Relaxed structures: Im-3m Nb(110) on Pnma GeS(100)

4 cells of Nb(110) on 2 of GeS(100), with [1-1-1] along [011]; the film is strained by +4.4% and −0.9% in the plane and −2.2% along its normal. The learned potential PET-MAD placed the film on the substrate, for up to three pairs of terminations. DFT then relaxed up to 6 Å on each side of the interface, with the rest of the substrate held and the rest of the film rigid, and the same atoms of each slab alone.

The interface (Ge20Nb20S20), relaxed in r2SCAN+rVV10:
60
Lattice="3.6021 4.4093 0 -3.6021 4.4093 0 0 0 48" pbc="T T F"
Ge -0.901 2.646 6.582
Ge -0.901 7.055 6.582
S -2.699 4.247 6.892
S 0.903 4.247 6.892
S -0.897 2.056 8.924
S -0.897 6.465 8.924
Ge -2.698 4.867 9.225
Ge 0.904 4.867 9.225
Ge -0.901 3.83 11.947
Ge 2.702 3.83 11.947
S 0.9 2.235 12.242
S 0.9 6.644 12.242
S -0.901 4.44 14.312
S 2.702 4.44 14.312
Ge 0.9 1.626 14.607
Ge 0.9 6.035 14.607
Ge -0.901 2.784 17.206
Ge -0.9 7.193 17.206
S -2.702 4.379 17.501
S 0.9 4.379 17.501
S -0.901 2.174 19.571
S -0.901 6.584 19.571
Ge -2.702 4.988 19.866
Ge 0.9 4.988 19.866
Ge -0.901 3.83 22.465
Ge 2.702 3.83 22.465
S 0.9 2.235 22.761
S 0.9 6.644 22.761
S -0.901 4.44 24.83
S 2.702 4.44 24.83
Ge 0.9 1.626 25.126
Ge 0.9 6.035 25.126
Ge -1.025 2.73 27.703
Ge -1.04 7.228 27.737
S 0.828 4.258 27.958
S -2.718 4.408 28.099
Ge 1.927 6.063 30.07
Ge -3.109 4.84 30.384
S -0.942 7.041 30.574
S -0.328 3.741 30.848
Nb 1.767 4.215 32.268
Nb 0.972 7.505 32.285
Nb -0.962 5.407 32.439
Nb -0.021 1.982 32.513
Nb -0.472 3.717 34.724
Nb -3.181 4.794 34.708
Nb 1.312 5.919 34.652
Nb -1.388 7.051 34.682
Nb -0.046 2.089 36.937
Nb 1.755 4.293 36.937
Nb -0.947 5.396 36.937
Nb 0.854 7.6 36.937
Nb -0.494 3.741 39.244
Nb -3.195 4.843 39.244
Nb 1.307 5.945 39.244
Nb -1.394 7.048 39.244
Nb -0.043 2.084 41.425
Nb 1.758 4.289 41.425
Nb -0.943 5.391 41.425
Nb 0.858 7.596 41.425

The strained slab of Im-3m Nb(110) alone (Nb20), relaxed in r2SCAN+rVV10:
20
Lattice="3.6021 4.4093 0 -3.6021 4.4093 0 0 0 22.4" pbc="T T F"
Nb -0.071 1.978 6.71
Nb 1.732 4.18 6.709
Nb -0.972 5.286 6.711
Nb 0.828 7.491 6.709
Nb -0.523 3.638 8.896
Nb -3.225 4.741 8.897
Nb 1.278 5.843 8.895
Nb -1.424 6.944 8.896
Nb -0.075 1.989 11.203
Nb 1.726 4.194 11.203
Nb -0.976 5.296 11.203
Nb 0.825 7.501 11.203
Nb -0.523 3.641 13.51
Nb -3.224 4.744 13.51
Nb 1.278 5.846 13.51
Nb -1.423 6.948 13.51
Nb -0.072 1.985 15.691
Nb 1.729 4.19 15.691
Nb -0.972 5.292 15.691
Nb 0.829 7.497 15.691
